Relaxed structures: Au(111) on SiO2(0001) (quartz structure)

The metal film is strained to fit the substrate, and the learned potential PET-MAD placed it. DFT then relaxed the substrate's upper half and the film's two nearest planes, with the rest of the film rigid.

The substrate's slab alone (108 O and 54 Si atoms), relaxed in r2SCAN+rVV10:
162
Lattice="-2.4364 4.2199 0 -21.9275 -12.6599 0 0 0 35.1774" pbc="T T F"
O -22.133 -8.72 5.5
O -17.26 -8.72 5.5
O -14.824 -4.5 5.5
O -9.951 -4.5 5.5
O -7.515 -0.28 5.5
O -2.642 -0.281 5.5
O -20.081 -10.373 5.584
O -17.644 -6.153 5.584
O -12.771 -6.153 5.584
O -10.335 -1.933 5.584
O -5.462 -1.933 5.584
O -3.026 2.287 5.584
O -22.143 -11.983 5.731
O -19.707 -7.763 5.731
O -14.834 -7.763 5.731
O -12.398 -3.543 5.731
O -7.525 -3.543 5.731
O -5.089 0.677 5.731
Si -20.67 -8.987 6.125
Si -15.798 -8.987 6.125
Si -13.361 -4.767 6.125
Si -8.488 -4.767 6.125
Si -6.052 -0.547 6.125
Si -1.179 -0.547 6.125
Si -20.609 -11.783 6.151
Si -18.173 -7.563 6.151
Si -13.3 -7.563 6.151
Si -10.864 -3.343 6.151
Si -5.991 -3.343 6.151
Si -3.554 0.877 6.151
O -20.815 -9.103 7.739
O -15.942 -9.103 7.739
O -13.506 -4.883 7.739
O -8.633 -4.883 7.739
O -6.196 -0.663 7.739
O -1.324 -0.663 7.739
O -22.914 -7.615 7.778
O -18.041 -7.615 7.778
O -15.604 -3.395 7.778
O -10.732 -3.395 7.778
O -8.295 0.825 7.778
O -3.422 0.825 7.778
Si -21.994 -8.571 8.711
Si -17.121 -8.571 8.711
Si -14.684 -4.351 8.711
Si -9.812 -4.351 8.711
Si -7.375 -0.132 8.711
Si -2.503 -0.132 8.711
O -22.957 -9.734 9.27
O -18.084 -9.734 9.27
O -15.648 -5.514 9.27
O -10.775 -5.514 9.27
O -8.338 -1.294 9.27
O -3.466 -1.294 9.27
O -21.288 -7.883 9.984
O -16.415 -7.883 9.984
O -13.979 -3.663 9.984
O -9.106 -3.663 9.984
O -6.67 0.557 9.984
O -1.797 0.557 9.984
Si -20.629 -6.518 10.525
Si -15.756 -6.518 10.525
Si -13.32 -2.298 10.525
Si -8.447 -2.298 10.525
Si -6.011 1.922 10.525
Si -1.138 1.922 10.525
O -21.586 -10.957 11.128
O -19.15 -6.737 11.128
O -14.277 -6.737 11.128
O -11.841 -2.517 11.128
O -6.968 -2.517 11.128
O -4.532 1.703 11.128
O -19.142 -10.173 11.707
O -16.706 -5.953 11.707
O -11.833 -5.953 11.707
O -9.397 -1.733 11.707
O -4.524 -1.733 11.707
O -2.087 2.487 11.707
Si -20.622 -10.399 12.306
Si -18.186 -6.179 12.306
Si -13.313 -6.179 12.306
Si -10.877 -1.959 12.306
Si -6.004 -1.959 12.306
Si -3.567 2.261 12.306
O -21.114 -8.99 12.927
O -16.241 -8.99 12.927
O -13.805 -4.77 12.927
O -8.932 -4.77 12.927
O -6.495 -0.55 12.927
O -1.623 -0.55 12.927
O -20.615 -11.522 13.473
O -18.179 -7.302 13.473
O -13.306 -7.302 13.473
O -10.87 -3.083 13.473
O -5.997 -3.082 13.474
O -3.561 1.137 13.473
Si -22.112 -8.458 14.089
Si -17.239 -8.458 14.089
Si -14.803 -4.238 14.089
Si -9.93 -4.238 14.089
Si -7.493 -0.018 14.089
Si -2.621 -0.018 14.089
O -22.959 -9.72 14.621
O -18.087 -9.72 14.621
O -15.65 -5.5 14.621
O -10.777 -5.5 14.621
O -8.341 -1.28 14.621
O -3.468 -1.28 14.621
O -21.322 -7.852 15.357
O -16.449 -7.852 15.357
O -14.013 -3.632 15.357
O -9.14 -3.632 15.357
O -6.704 0.588 15.357
O -1.831 0.588 15.357
Si -20.781 -6.437 15.904
Si -15.909 -6.437 15.904
Si -13.472 -2.217 15.904
Si -8.599 -2.217 15.904
Si -6.163 2.003 15.904
Si -1.29 2.003 15.904
O -21.931 -10.978 16.838
O -19.495 -6.758 16.838
O -14.622 -6.758 16.838
O -12.186 -2.538 16.838
O -7.313 -2.538 16.838
O -4.877 1.682 16.838
O -19.388 -9.888 16.872
O -16.952 -5.668 16.872
O -12.079 -5.668 16.872
O -9.643 -1.448 16.872
O -4.77 -1.448 16.872
O -2.334 2.772 16.872
Si -21.821 -11.058 18.463
Si -19.368 -9.71 18.486
Si -19.385 -6.838 18.463
Si -14.512 -6.838 18.463
Si -16.931 -5.49 18.486
Si -12.059 -5.49 18.486
Si -12.076 -2.618 18.463
Si -7.203 -2.618 18.463
Si -9.622 -1.271 18.486
Si -4.749 -1.271 18.486
Si -4.767 1.602 18.463
Si -2.313 2.949 18.486
O -23.664 -8.266 18.889
O -18.791 -8.266 18.889
O -16.355 -4.046 18.889
O -11.482 -4.046 18.889
O -9.046 0.174 18.889
O -4.173 0.174 18.889
O -20.865 -9.893 19.024
O -18.428 -5.673 19.024
O -13.555 -5.673 19.024
O -11.119 -1.453 19.024
O -6.246 -1.453 19.024
O -3.81 2.767 19.024
O -20.844 -6.625 19.112
O -15.972 -6.625 19.112
O -13.535 -2.406 19.112
O -8.662 -2.405 19.112
O -6.226 1.815 19.112
O -1.353 1.815 19.112

The strained film alone (68 Au atoms), relaxed in r2SCAN+rVV10:
68
Lattice="-2.4364 4.2199 0 -21.9275 -12.6599 0 0 0 35.1774" pbc="T T F"
Au -20.828 -9.65 21.41
Au -15.955 -9.153 21.41
Au -23.264 -8.408 21.41
Au -18.392 -7.912 21.41
Au -13.519 -7.415 21.41
Au -20.828 -6.671 21.41
Au -15.955 -6.174 21.41
Au -11.082 -5.678 21.41
Au -13.519 -4.437 21.41
Au -8.646 -3.94 21.41
Au -11.082 -2.699 21.41
Au -6.21 -2.203 21.41
Au -8.646 -0.961 21.41
Au -3.773 -0.465 21.41
Au -6.21 0.776 21.41
Au -1.337 1.273 21.41
Au -3.773 2.514 21.41
Au -21.609 -11.158 23.805
Au -19.172 -9.42 23.805
Au -21.609 -8.179 23.805
Au -16.736 -7.682 23.805
Au -19.172 -6.441 23.805
Au -14.3 -5.945 23.805
Au -16.736 -4.704 23.805
Au -11.863 -4.207 23.805
Au -6.99 -3.711 23.805
Au -14.3 -2.966 23.805
Au -9.427 -2.47 23.805
Au -4.554 -1.973 23.805
Au -11.863 -1.228 23.805
Au -6.99 -0.732 23.805
Au -2.118 -0.235 23.805
Au -4.554 1.006 23.805
Au -2.118 2.743 23.805
Au -19.953 -10.959 26.145
Au -22.39 -9.717 26.145
Au -17.517 -9.221 26.145
Au -19.953 -7.98 26.145
Au -15.081 -7.483 26.145
Au -17.517 -6.242 26.145
Au -12.644 -5.746 26.145
Au -15.081 -4.505 26.145
Au -10.208 -4.008 26.145
Au -12.644 -2.767 26.145
Au -7.771 -2.27 26.145
Au -10.208 -1.029 26.145
Au -5.335 -0.533 26.145
Au -0.462 -0.036 26.145
Au -7.771 0.708 26.145
Au -2.899 1.205 26.145
Au -5.335 2.446 26.145
Au -20.765 -9.552 28.512
Au -15.893 -9.055 28.512
Au -23.202 -8.311 28.512
Au -18.329 -7.814 28.512
Au -13.456 -7.318 28.512
Au -20.765 -6.573 28.512
Au -15.893 -6.077 28.512
Au -11.02 -5.58 28.512
Au -13.456 -4.339 28.512
Au -8.584 -3.842 28.512
Au -11.02 -2.601 28.512
Au -6.147 -2.105 28.512
Au -8.584 -0.864 28.512
Au -3.711 -0.367 28.512
Au -6.147 0.874 28.512
Au -1.274 1.37 28.512
Au -3.711 2.612 28.512
